Relaxed point defects in Ca6SnO8 (Fm-3m)

Each is one defect in a periodic cell, named by the atoms that it adds and removes. Nearby atoms may have rearranged, and its site needn't be the most stable one. Unless it was free, the lattice is the bulk crystal's, which may come from another functional.

P in place of one Sn atom (Ca48O64PSn7, atomic moments summing to 0.4 μB), relaxed in r2SCAN:
120
Lattice="-9.5212 0 9.5212 0 9.5212 9.5212 -9.5212 9.5212 0" pbc="T T T"
P 0 0 0
Ca -2.36 2.36 0
Sn -4.76 4.761 0
Ca -7.161 7.162 0
O -9.521 9.521 1.774
O -4.761 4.761 2.106
Ca -2.359 0 2.359
Ca -4.761 2.381 2.381
O -2.366 2.367 2.366
Ca 0.001 2.36 2.36
Ca -7.14 4.76 2.381
Ca -2.381 4.761 2.381
Ca -4.76 7.14 2.381
Ca -9.521 7.162 2.36
O -7.155 7.156 2.366
Ca -7.161 9.521 2.36
O -9.521 6.881 4.747
O -12.16 9.521 4.747
O -6.879 9.522 4.748
O -9.521 12.162 4.747
Sn -4.76 0 4.76
O -4.76 2.108 4.76
Ca -7.14 2.381 4.759
Ca -2.381 2.381 4.761
Sn -9.521 4.761 4.76
O -7.414 4.761 4.76
O -2.107 4.761 4.761
Sn 0 4.761 4.76
Ca -11.902 7.14 4.761
Ca -7.14 7.14 4.762
Ca -2.381 7.14 4.76
O -4.76 7.416 4.76
Sn -4.76 9.521 4.76
O -9.521 4.748 6.881
O -14.295 9.522 6.881
O -4.748 9.522 6.879
O -9.521 14.295 6.881
Ca -4.759 2.381 7.14
Ca -11.902 4.762 7.14
Ca -7.14 4.762 7.14
Ca -2.381 4.76 7.14
Ca -14.281 7.14 7.14
O -11.901 7.141 7.14
Ca -9.521 7.141 7.14
O -7.14 7.141 7.141
Ca -4.761 7.14 7.14
Ca -11.902 9.522 7.14
Ca -7.14 9.522 7.14
O -11.901 11.902 7.141
Ca -9.521 11.902 7.14
O -7.14 11.903 7.14
Ca -7.161 0 7.161
Ca -9.521 2.36 7.161
O -7.155 2.368 7.155
O -2.366 7.156 7.154
Ca 0 7.162 7.161
Ca -2.36 9.521 7.161
O -4.76 4.761 7.414
O -9.52 9.521 7.413
O -9.521 1.776 9.521
Ca -7.161 2.36 9.521
O -12.161 4.747 9.521
O -6.881 4.747 9.521
Sn -4.76 4.761 9.521
O -14.295 6.881 9.521
O -4.747 6.882 9.521
Ca -11.902 7.141 9.521
Ca -7.14 7.141 9.521
Ca -2.359 7.162 9.521
O -9.521 7.413 9.521
O -17.266 9.521 9.521
O -11.629 9.521 9.521
Sn -9.521 9.521 9.521
O -7.412 9.521 9.521
O -1.776 9.521 9.521
O -9.521 11.63 9.521
Ca -11.902 11.902 9.521
Ca -7.14 11.902 9.521
O -14.295 12.161 9.521
O -4.747 12.162 9.521
O -12.161 14.295 9.521
O -6.88 14.295 9.521
O -9.521 17.266 9.521
O -9.521 9.521 11.629
O -14.282 14.282 11.628
Ca -7.14 4.761 11.902
O -11.902 7.14 11.902
Ca -9.522 7.141 11.902
O -7.141 7.141 11.902
Ca -4.761 7.14 11.902
Ca -11.902 9.521 11.902
Ca -7.14 9.521 11.902
O -16.675 11.886 11.887
Ca -14.28 11.903 11.902
O -11.901 11.903 11.902
Ca -9.521 11.902 11.902
O -7.14 11.901 11.901
Ca -11.902 14.281 11.902
O -11.887 16.676 11.887
O -9.52 4.747 12.161
O -14.294 9.521 12.163
O -4.746 9.521 12.16
O -9.521 14.295 12.161
O -9.521 6.881 14.295
Ca -7.14 7.14 14.281
O -12.162 9.521 14.294
O -6.881 9.521 14.296
O -14.282 11.627 14.282
Ca -16.661 11.903 14.282
Ca -11.902 11.903 14.281
O -9.521 12.162 14.295
O -16.935 14.282 14.281
O -11.628 14.282 14.282
O -14.281 16.935 14.282
Ca -14.282 11.903 16.661
O -11.887 11.887 16.676
Ca -16.661 14.282 16.661
O -16.676 16.676 16.677
O -14.281 14.282 16.935
O -9.521 9.521 17.268

P in place of one Sn atom (Ca24O32PSn3, charge +1), relaxed in HSE06:
60
Lattice="0 9.5212 0 -9.5212 0 0 0 0 9.5212" pbc="T T T"
O -0.003 0 1.76
O -4.761 4.76 2.086
Ca -2.364 0 2.358
O -7.155 2.365 2.363
Ca -4.76 2.381 2.378
O -2.367 2.366 2.365
Ca 0 2.361 2.357
Ca -7.14 4.759 2.379
Ca -2.382 4.76 2.378
Ca -4.764 7.139 2.378
O -7.157 7.152 2.364
O -2.369 7.154 2.364
Ca -0.003 7.16 2.357
Ca -7.163 9.519 2.355
O -4.763 0 2.638
O -0.001 4.76 2.638
O -6.881 -0.001 4.755
Sn -4.762 -0.001 4.756
O -2.643 -0.001 4.758
O -4.763 2.089 4.757
Ca -7.141 2.381 4.757
Ca -2.384 2.382 4.758
O -0.002 2.641 4.757
O -7.434 4.76 4.757
O -2.092 4.76 4.757
Sn -0.002 4.76 4.756
O -0.001 6.879 4.757
Ca -7.14 7.139 4.758
Ca -2.382 7.139 4.758
O -4.761 7.431 4.757
O -4.761 -0.001 6.875
O -0.002 4.76 6.875
Ca -4.761 2.381 7.136
Ca -7.142 4.761 7.136
Ca -2.384 4.761 7.136
Ca -4.762 7.139 7.136
Ca -7.161 0.001 7.156
Ca -2.361 0 7.158
O -7.155 2.368 7.15
O -2.367 2.367 7.152
Ca 0 2.36 7.157
O -7.156 7.155 7.152
O -2.368 7.155 7.151
Ca -0.001 7.16 7.158
O -4.763 4.76 7.429
O 0 0 7.754
O -7.758 0.001 9.516
P -0.002 -0.001 9.518
O -0.001 1.763 9.518
Ca -7.161 2.361 9.517
Ca -2.362 2.359 9.519
O -4.761 2.641 9.518
O -6.881 4.761 9.518
Sn -4.762 4.76 9.518
O -2.643 4.759 9.518
O -4.762 6.879 9.518
Ca -7.162 7.162 9.519
Ca -2.363 7.159 9.518
O -0.002 7.756 9.518
O -1.766 9.52 9.519

P in place of one Sn atom (Ca24O32PSn3, atomic moments summing to 0.4 μB), relaxed in HSE06:
60
Lattice="0 9.5212 0 -9.5212 0 0 0 0 9.5212" pbc="T T T"
O -0.002 0 1.761
O -4.76 4.761 2.1
Ca -2.361 -0.001 2.356
O -7.152 2.367 2.362
Ca -4.76 2.379 2.376
O -2.369 2.366 2.366
Ca 0 2.358 2.355
Ca -7.143 4.758 2.376
Ca -2.38 4.761 2.376
O -7.158 7.15 2.367
Ca -4.763 7.142 2.375
O -2.369 7.155 2.363
Ca -0.003 7.162 2.355
Ca -7.166 9.519 2.354
O -0.002 4.759 2.635
O -4.764 9.52 2.636
O -6.883 0 4.755
Sn -4.762 -0.001 4.757
O -4.764 2.103 4.759
Ca -7.144 2.379 4.756
Ca -2.382 2.378 4.758
O -0.002 2.639 4.756
O -7.419 4.759 4.759
O -2.105 4.761 4.756
Sn -0.002 4.76 4.756
O -0.002 6.882 4.758
Ca -7.143 7.141 4.758
Ca -2.38 7.141 4.757
O -4.76 7.417 4.756
O -2.641 9.52 4.759
O -4.76 0 6.878
O -0.001 4.761 6.878
Ca -4.761 2.378 7.139
O -2.366 2.369 7.149
Ca -7.144 4.761 7.139
Ca -2.381 4.761 7.139
Ca -4.762 7.141 7.138
O -7.153 7.156 7.149
Ca -7.163 0.001 7.158
Ca -2.359 0 7.16
O -7.155 2.367 7.151
Ca 0.001 2.358 7.158
O -2.371 7.152 7.152
Ca -0.001 7.163 7.159
O -4.764 4.759 7.415
O -0.001 0 7.753
O -7.757 0 9.517
P -0.002 -0.001 9.518
O -0.001 1.765 9.518
Ca -7.164 2.359 9.517
Ca -2.36 2.357 9.519
O -4.761 2.638 9.517
O -6.884 4.762 9.517
Sn -4.762 4.76 9.518
O -2.64 4.758 9.519
O -4.764 6.882 9.518
Ca -7.165 7.163 9.519
Ca -2.361 7.161 9.518
O -0.002 7.755 9.518
O -1.767 9.52 9.519

P in place of one Sn atom (Ca24O32PSn3, charge -1), relaxed in HSE06:
60
Lattice="0 9.5212 0 -9.5212 0 0 0 0 9.5212" pbc="T T T"
O -2.59 0.034 0.031
Ca -2.441 2.281 0.012
Ca -7.081 2.441 0.015
O -4.778 2.679 0.029
O -6.844 4.744 0.029
O -2.668 4.738 0.025
Sn -4.738 4.785 0.013
O -9.488 6.932 0.03
O -4.784 6.854 0.025
Ca -7.241 7.081 0.012
Ca -2.287 7.235 0.007
O -7.627 0.09 0.091
O -9.432 1.895 0.091
P -9.286 0.236 0.236
O -9.43 0.092 1.894
O -4.749 4.773 2.131
Ca -2.443 0.013 2.279
Ca -9.51 7.079 2.278
Ca -7.081 0.015 2.441
Ca -9.507 2.44 2.441
O -7.123 2.399 2.399
Ca -4.734 2.412 2.412
O -2.346 2.397 2.397
Ca -7.11 4.789 2.412
Ca -2.363 4.789 2.371
O -7.126 7.177 2.397
Ca -4.734 7.159 2.371
O -2.353 7.169 2.4
O -4.778 0.029 2.68
O -9.493 4.744 2.679
O -6.844 0.029 4.744
O -2.669 0.026 4.737
O -9.493 2.679 4.744
O -9.496 6.854 4.737
Sn -4.738 0.013 4.785
O -4.749 2.131 4.773
Ca -7.11 2.412 4.79
Ca -2.363 2.373 4.788
Sn -9.509 4.785 4.784
O -7.391 4.773 4.773
O -2.085 4.768 4.767
Ca -7.149 7.159 4.788
Ca -2.329 7.193 4.785
O -4.754 7.437 4.766
O -9.491 0.032 6.931
O -4.784 0.025 6.853
O -9.497 4.738 6.852
Ca -7.243 0.012 7.079
Ca -9.511 2.279 7.079
Ca -2.289 0.007 7.234
O -7.126 2.397 7.178
Ca -4.735 2.371 7.159
O -2.354 2.4 7.168
Ca -7.151 4.788 7.159
Ca -2.33 4.784 7.192
Ca -9.516 7.234 7.234
O -7.122 7.168 7.168
Ca -4.739 7.192 7.192
O -2.369 7.153 7.154
O -4.755 4.767 7.437

Sb in place of one Ca atom (Ca23O32SbSn4, charge +3), loosely relaxed in r2SCAN:
60
Lattice="0 9.5212 0 -9.5212 0 0 0 0 9.5212" pbc="T T T"
Sn 0 0.015 0.01
O -4.762 2.646 0.045
O -6.858 4.759 -0.001
O -2.661 4.756 0
O -4.762 6.873 0.009
O -7.469 0.056 0.052
O -2.052 0.055 0.051
O -0.001 7.478 0.075
O 0 2.236 0.333
O -4.762 4.714 2.106
O -9.52 0.344 2.231
Ca -7.11 4.792 2.349
Ca -2.414 4.792 2.35
O -7.477 2.377 2.379
Ca -4.761 2.382 2.377
O -2.042 2.378 2.377
Sb 0.001 2.386 2.372
O -7.177 7.137 2.376
Ca -4.76 7.143 2.375
O -2.342 7.138 2.378
Ca 0.001 7.136 2.374
Ca -7.111 9.482 2.404
Ca -2.408 9.484 2.402
O 0 4.428 2.52
O -4.759 0.049 2.646
O -9.519 2.528 4.413
O -4.759 2.114 4.708
O -7.468 4.707 4.701
O -2.052 4.708 4.701
Sn 0 4.746 4.745
O 0 6.805 4.677
O -4.76 7.408 4.74
O -6.861 0.006 4.752
O -2.661 0.007 4.752
Ca -7.111 2.356 4.795
Ca -2.407 2.357 4.793
Ca -7.127 7.136 4.766
Ca -2.393 7.137 4.768
Sn -4.761 9.502 4.774
O 0.001 4.682 6.805
O -4.761 0.018 6.864
O -7.178 2.381 7.139
Ca -4.761 2.383 7.137
O -2.344 2.38 7.138
Ca 0 2.382 7.143
Ca -7.127 4.771 7.13
Ca -2.393 4.77 7.13
O -7.166 7.142 7.137
Ca -4.76 7.144 7.135
O -2.354 7.141 7.139
Ca 0.001 7.141 7.137
Ca -7.128 9.513 7.144
Ca -2.394 9.511 7.143
O -4.76 4.748 7.408
O 0 0.08 7.47
Ca -7.112 2.409 9.485
Ca -2.412 2.406 9.484
Sn -4.759 4.778 9.499
Ca -7.129 7.15 9.507
Ca -2.395 7.148 9.509

Sb in place of one Ca atom (Ca47O64SbSn8, charge +1), relaxed in r2SCAN:
120
Lattice="-9.5212 0 9.5212 0 9.5212 9.5212 -9.5212 9.5212 0" pbc="T T T"
O -4.76 4.756 2.102
O -9.521 9.527 2.103
O -2.346 2.396 2.397
Sb -0.001 2.43 2.432
Ca -2.419 4.784 2.376
O -7.142 7.145 2.373
Ca -7.138 9.506 2.378
O -9.523 12.166 4.649
O -4.762 2.108 4.751
Ca -2.426 2.382 4.78
O -7.417 4.76 4.753
O -2.084 4.754 4.751
O -9.521 6.866 4.751
Ca -7.141 7.137 4.758
O -4.759 7.416 4.751
O -12.178 9.529 4.752
O -6.865 9.53 4.752
O -9.521 4.756 6.857
O -14.283 9.521 6.858
O -4.76 9.521 6.858
O -9.522 14.254 6.856
O -7.141 2.377 7.137
Ca -4.768 2.375 7.143
Ca -7.143 4.761 7.132
Ca -2.389 4.761 7.149
O -11.903 7.14 7.135
Ca -9.521 7.136 7.132
O -7.139 7.14 7.135
Ca -4.763 7.139 7.135
O -2.374 7.137 7.134
Ca -11.905 9.514 7.138
Ca -7.137 9.513 7.138
O -11.895 11.903 7.129
O -7.148 11.903 7.128
Ca -4.753 11.896 7.143
Ca -7.132 14.282 7.148
Ca -9.521 11.881 7.157
O -4.76 4.756 7.411
O -9.521 9.521 7.405
O -9.521 2.1 9.489
Ca -7.145 2.384 9.5
O -12.175 4.756 9.524
O -6.867 4.757 9.524
Sn -4.761 4.76 9.515
O -14.282 6.863 9.517
O -4.761 6.863 9.517
Ca -11.904 7.142 9.51
Ca -7.138 7.142 9.51
Ca -2.385 7.138 9.517
O -9.521 7.412 9.516
O -16.945 9.526 9.523
O -11.624 9.52 9.515
Sn -9.521 9.517 9.511
O -7.418 9.52 9.514
O -2.097 9.527 9.524
O -9.521 11.624 9.507
Ca -11.901 11.898 9.517
Ca -7.141 11.898 9.516
O -14.289 12.174 9.522
O -4.753 12.174 9.522
O -12.178 14.279 9.516
O -6.864 14.279 9.516
O -9.521 16.936 9.518
O -9.521 9.516 11.618
O -14.283 14.277 11.624
Ca -14.287 7.147 11.893
O -11.895 7.134 11.899
O -7.147 7.134 11.899
Ca -4.755 7.147 11.893
Ca -9.521 7.165 11.88
Ca -11.901 9.522 11.893
Ca -7.142 9.522 11.893
O -16.695 11.917 11.916
Ca -14.259 11.897 11.89
O -11.905 11.899 11.893
Ca -9.521 11.901 11.894
O -7.137 11.899 11.893
Ca -4.784 11.896 11.89
Ca -16.624 14.305 11.896
Ca -11.9 14.282 11.897
Ca -7.142 14.282 11.897
Ca -9.521 16.64 11.898
O -11.9 16.666 11.894
Ca -11.905 19.027 11.9
O -9.522 4.681 12.171
O -14.287 9.527 12.169
O -4.755 9.527 12.169
O -9.521 14.28 12.167
Sn -9.522 4.796 14.308
O -9.521 6.866 14.257
Ca -11.91 7.154 14.279
Ca -7.133 7.153 14.279
Sn -14.281 9.52 14.276
O -12.177 9.521 14.274
O -6.865 9.521 14.274
Sn -4.762 9.52 14.276
O -14.281 11.629 14.272
Ca -16.618 11.902 14.3
Ca -11.901 11.903 14.276
Ca -7.142 11.903 14.275
O -9.521 12.175 14.268
O -16.959 14.274 14.271
O -11.626 14.281 14.275
Sn -9.521 14.282 14.274
Ca -11.901 16.659 14.279
O -14.283 16.937 14.273
Ca -9.521 11.899 16.627
Ca -9.521 7.144 16.663
Ca -11.906 9.52 16.654
Ca -7.137 9.52 16.654
O -11.901 11.898 16.659
Ca -11.9 14.283 16.653
O -16.669 16.658 16.655
Ca -14.28 16.661 16.657
O -9.521 9.514 16.924
O -14.282 14.277 16.932
Sn -9.521 9.508 19.018
Ca -11.897 11.906 19.022
Sn -14.282 14.281 19.036
Ca -16.657 16.659 19.038

Sb in place of one Ca atom (Ca47O64SbSn8, charge +2, atomic moments summing to 0.9 μB), relaxed in r2SCAN:
120
Lattice="-9.5212 0 9.5212 0 9.5212 9.5212 -9.5212 9.5212 0" pbc="T T T"
Ca -7.136 7.134 0.002
O -4.753 4.745 2.108
O -9.521 9.704 2.166
O -2.199 2.38 2.38
Sb 0 2.382 2.382
Ca -4.761 7.14 2.378
O -7.152 7.154 2.378
Ca -7.111 9.492 2.393
O -9.522 12.11 4.563
O -4.753 2.108 4.744
O -2.073 4.731 4.731
Sn -9.521 4.763 4.762
O -7.419 4.758 4.758
O -9.521 6.868 4.758
Ca -7.136 7.133 4.769
O -4.753 7.415 4.753
O -12.183 9.525 4.754
O -6.859 9.525 4.754
Sn -4.754 9.517 4.761
Ca -11.935 11.885 4.787
Ca -7.108 11.885 4.787
O -9.522 14.233 6.83
O -9.521 4.758 6.868
O -14.289 9.525 6.863
O -4.754 9.525 6.863
Ca -7.136 0.002 7.134
Ca -4.761 2.378 7.14
Ca -7.136 4.769 7.133
O -11.908 7.14 7.139
Ca -9.521 7.139 7.139
O -7.134 7.139 7.139
Ca -4.759 7.14 7.139
O -2.358 7.139 7.139
Ca 0 7.14 7.14
Ca -11.907 9.51 7.145
Ca -7.135 9.51 7.145
O -11.89 11.901 7.125
O -7.152 11.901 7.125
Ca -4.76 11.9 7.14
Ca -11.907 14.277 7.145
Ca -7.136 14.277 7.145
O -7.152 2.378 7.153
Ca -9.521 11.871 7.172
O -4.753 4.754 7.415
O -9.521 9.521 7.41
Ca -7.111 2.394 9.491
O -12.183 4.754 9.525
O -6.859 4.754 9.525
Sn -4.754 4.762 9.517
O -14.289 6.863 9.525
O -4.754 6.863 9.525
Ca -11.907 7.146 9.51
Ca -7.136 7.146 9.51
O -9.521 7.411 9.52
O -16.967 9.547 9.547
O -11.624 9.521 9.52
Sn -9.521 9.516 9.516
O -7.419 9.521 9.52
O -2.074 9.547 9.547
O -9.521 11.625 9.512
Ca -11.898 11.897 9.52
Ca -7.144 11.897 9.52
O -14.29 12.171 9.533
O -4.753 12.171 9.533
O -12.173 14.28 9.519
O -6.869 14.28 9.52
Sn -4.767 14.283 9.517
Ca -11.907 16.656 9.523
O -9.521 16.969 9.564
O -9.521 2.164 9.692
O -9.521 9.514 11.625
O -14.29 14.266 11.628
Ca -11.934 4.788 11.885
Ca -7.109 4.788 11.885
O -11.89 7.126 11.901
O -7.152 7.126 11.901
Ca -4.76 7.14 11.899
Ca -9.521 7.172 11.871
Ca -11.898 9.521 11.896
Ca -7.144 9.521 11.896
O -16.843 11.901 11.901
Ca -14.241 11.9 11.899
O -11.91 11.9 11.9
Ca -9.521 11.9 11.9
O -7.132 11.9 11.9
Ca -4.801 11.9 11.899
Ca -11.898 14.281 11.903
Ca -7.145 14.281 11.903
Ca -9.521 16.631 11.928
O -11.891 16.675 11.899
Ca -11.932 19.013 11.914
O -9.521 4.574 12.113
O -14.29 9.534 12.17
O -4.753 9.534 12.171
O -9.521 14.287 12.175
O -9.522 6.833 14.234
Sn -9.522 4.763 14.282
Ca -11.907 7.146 14.277
Ca -7.136 7.146 14.277
O -12.174 9.52 14.279
O -6.869 9.52 14.279
Sn -4.767 9.517 14.283
O -14.29 11.629 14.266
Ca -11.898 11.904 14.28
Ca -7.145 11.904 14.28
O -9.521 12.175 14.286
O -16.97 14.252 14.252
O -11.624 14.28 14.279
Ca -11.907 16.654 14.29
O -14.289 16.936 14.274
Ca -9.521 11.928 16.63
Ca -11.907 9.523 16.655
O -11.891 11.899 16.674
Ca -11.907 14.29 16.654
O -16.685 16.66 16.66
Ca -14.284 16.661 16.66
O -14.289 14.275 16.936
O -9.521 9.563 16.966
Sn -9.521 9.52 19.038
Ca -11.931 11.915 19.013

Sb in place of one Ca atom (Ca23O32SbSn4, charge +3), loosely relaxed in HSE06:
60
Lattice="0 9.5212 0 -9.5212 0 0 0 0 9.5212" pbc="T T T"
Sn 0 0.025 0.021
O -4.76 2.65 0.047
O -4.76 6.857 0.012
O -7.48 0.058 0.054
O -2.042 0.057 0.055
O 0.001 7.489 0.082
O 0.001 2.241 0.34
O -4.76 4.709 2.108
O 0 0.348 2.231
Ca -7.11 4.795 2.349
Ca -2.411 4.794 2.35
O -7.486 2.383 2.374
Ca -4.76 2.378 2.378
O -2.034 2.383 2.374
Sb 0.001 2.38 2.375
O -7.18 7.142 2.376
Ca -4.761 7.14 2.377
O -2.342 7.142 2.375
Ca 0 7.136 2.376
Ca -7.113 9.491 2.406
Ca -2.408 9.491 2.406
O 0.001 4.415 2.518
O -4.761 0.048 2.643
O 0 2.525 4.409
O -4.761 2.116 4.708
O -7.48 4.702 4.699
O -2.042 4.702 4.7
Sn 0 4.738 4.733
O 0 6.794 4.672
O -4.761 7.43 4.743
O -6.851 0 4.757
Sn -4.76 0 4.76
O -2.67 0 4.757
Ca -7.113 2.351 4.788
Ca -2.408 2.351 4.788
Ca -7.127 7.133 4.762
Ca -2.394 7.133 4.761
O 0.001 4.674 6.788
O -4.761 0.014 6.851
O -7.18 2.382 7.136
Ca -4.76 2.379 7.137
O -2.341 2.383 7.137
Ca 0 2.381 7.142
Ca -7.125 4.769 7.13
Ca -2.395 4.769 7.13
O -7.17 7.143 7.137
Ca -4.761 7.14 7.138
O -2.352 7.143 7.136
Ca -0.001 7.14 7.138
Ca -7.126 9.518 7.145
Ca -2.395 9.518 7.145
O -4.76 4.745 7.423
O 0 0.086 7.487
Ca -7.11 2.408 9.484
Ca -2.41 2.407 9.485
O -6.851 4.76 9.518
Sn -4.761 4.768 9.513
O -2.671 4.759 9.519
Ca -7.125 7.148 9.511
Ca -2.394 7.148 9.51

Sb in place of one Ca atom (Ca23O32SbSn4, charge +2, atomic moments summing to 0.9 μB), loosely relaxed in HSE06:
60
Lattice="0 9.5212 0 -9.5212 0 0 0 0 9.5212" pbc="T T T"
O -7.455 0.029 0.015
O -2.066 0.029 0.015
O -4.761 2.652 0.019
O 0 7.455 0.037
O 0 2.163 0.166
O -4.761 4.727 2.092
O 0.001 0.198 2.151
Ca -7.116 4.788 2.35
Ca -2.405 4.789 2.35
O -7.335 2.382 2.369
Ca -4.76 2.381 2.366
O -2.186 2.383 2.367
Sb 0 2.383 2.368
O -7.165 7.141 2.366
Ca -4.761 7.141 2.365
O -2.356 7.142 2.366
Ca 0 7.149 2.365
Ca -7.118 9.496 2.378
Ca -2.402 9.498 2.378
O -4.76 0.034 2.64
O 0 4.551 2.582
O 0.001 2.593 4.52
O -6.852 0.005 4.74
O -2.668 0.005 4.739
O -4.76 2.107 4.713
O -7.458 4.727 4.713
O -2.063 4.728 4.713
Sn 0 4.767 4.75
O 0 6.829 4.69
O -4.761 7.42 4.734
Ca -7.116 2.365 4.773
Ca -2.404 2.365 4.772
Ca -7.131 7.14 4.752
Ca -2.391 7.141 4.753
Sn -4.76 9.512 4.755
O -4.761 0.011 6.846
O 0.001 4.701 6.811
O -7.164 2.379 7.126
Ca -4.76 2.378 7.127
O -2.355 2.379 7.125
Ca 0.001 2.379 7.137
Ca -7.131 4.766 7.125
Ca -2.39 4.766 7.125
O -7.157 7.139 7.125
Ca -4.761 7.141 7.127
O -2.364 7.138 7.126
Ca 0 7.14 7.126
Ca -7.132 9.513 7.126
Ca -2.39 9.512 7.126
O 0 0.049 7.437
O -4.76 4.748 7.406
Sn 0 0.001 9.504
Ca -7.119 2.392 9.481
Ca -2.403 2.392 9.48
O -6.852 4.753 9.512
Sn -4.76 4.767 9.497
O -2.668 4.753 9.512
O -4.76 6.859 9.518
Ca -7.132 7.141 9.498
Ca -2.389 7.14 9.499

Sb in place of one Ca atom (Ca23O32SbSn4, charge +1), loosely relaxed in HSE06:
60
Lattice="0 9.5212 0 -9.5212 0 0 0 0 9.5212" pbc="T T T"
O -4.76 2.658 0.001
O -9.52 0.005 2.093
O -4.76 4.751 2.093
O -7.185 2.399 2.39
Ca -4.76 2.371 2.355
O -2.336 2.4 2.387
Sb -0.001 2.442 2.433
Ca -7.099 4.787 2.367
Ca -2.421 4.787 2.368
O -7.149 7.139 2.367
O -2.372 7.139 2.368
Ca 0 7.144 2.352
Ca -4.761 7.157 2.357
Ca -7.144 9.512 2.369
Ca -2.376 9.511 2.369
O -4.76 0.014 2.645
O 0 4.655 2.643
O 0.001 2.646 4.6
O -6.856 0.007 4.742
O -2.664 0.008 4.742
O -4.76 2.106 4.738
O -7.447 4.749 4.738
O -2.074 4.75 4.738
O 0 6.861 4.721
Ca -7.132 7.15 4.75
O -4.76 7.423 4.737
Sn -4.76 9.519 4.748
Ca -7.091 2.382 4.77
Ca -2.429 2.382 4.769
Sn 0 4.802 4.778
Ca -2.388 7.151 4.751
O 0 4.722 6.836
O -4.76 9.52 6.842
O -7.148 2.38 7.12
Ca -4.76 2.367 7.148
O -2.372 2.379 7.119
Ca 0.001 2.354 7.113
Ca -7.133 4.763 7.137
Ca -2.387 4.762 7.137
O -7.147 7.135 7.124
Ca -4.761 7.136 7.125
O -2.376 7.135 7.124
Ca -0.001 7.144 7.132
Ca -7.134 9.514 7.128
Ca -2.387 9.513 7.128
O -4.76 4.749 7.41
O 0 9.514 7.396
O -7.432 0.006 9.516
O -2.09 0.006 9.516
O 0 2.097 9.463
Ca -7.154 2.384 9.494
Ca -2.368 2.384 9.493
O -6.858 4.755 9.516
Sn -4.761 4.761 9.505
O -2.663 4.755 9.516
O -4.76 6.855 9.509
Ca -7.134 7.142 9.501
Ca -2.386 7.142 9.501
O 0.001 7.422 9.514
Sn 0 9.513 9.489

Ta in place of one Sn atom (Ca24O32Sn3Ta, charge -1), loosely relaxed in r2SCAN:
60
Lattice="0 9.5212 0 -9.5212 0 0 0 0 9.5212" pbc="T T T"
O -2.331 4.757 0.002
O -4.753 7.182 0
O -9.513 7.527 -0.001
O -9.512 9.52 2.013
Ca -7.092 0.001 2.374
Ca -2.409 -0.001 2.375
Ca -9.511 2.416 2.374
O -7.149 2.363 2.375
Ca -4.749 2.406 2.366
O -2.351 2.361 2.376
Ca -7.109 4.762 2.363
O -4.747 4.765 2.405
Ca -2.391 4.76 2.371
Ca -9.513 7.103 2.377
Ca -4.751 7.12 2.37
O -7.151 7.161 2.376
O -2.352 7.16 2.377
O -4.75 0 2.669
O -9.511 4.759 2.67
O -6.878 0.001 4.756
Sn -4.748 0 4.755
O -4.75 2.077 4.757
Ca -7.108 2.403 4.758
Ca -2.393 2.402 4.758
O -9.511 2.63 4.758
Sn -9.504 4.76 4.755
O -7.428 4.761 4.756
O -2.06 4.759 4.758
O -9.512 6.89 4.758
Ca -7.109 7.119 4.758
Ca -2.394 7.116 4.758
O -4.751 7.443 4.758
O -2.618 9.519 4.758
O -9.511 4.76 6.841
O -4.75 9.519 6.842
Ca -7.092 0.001 7.14
Ca -2.407 0.001 7.141
Ca -9.512 2.417 7.141
O -7.15 2.362 7.139
Ca -4.751 2.399 7.145
O -2.352 2.362 7.139
Ca -7.111 4.761 7.146
O -4.753 4.755 7.102
Ca -2.394 4.76 7.149
Ca -9.512 7.102 7.141
Ca -4.752 7.114 7.148
O -7.15 7.161 7.14
O -2.353 7.159 7.141
O -9.511 9.52 7.499
Ta -9.51 0.004 9.516
O -9.511 2.001 9.517
O -4.747 2.332 9.515
Ca -7.098 2.412 9.517
Ca -2.401 2.408 9.518
O -7.18 4.761 9.513
Sn -4.749 4.76 9.516
Ca -7.101 7.107 9.518
Ca -2.403 7.107 9.52
O -7.512 9.52 9.518
O -1.986 9.52 9.519
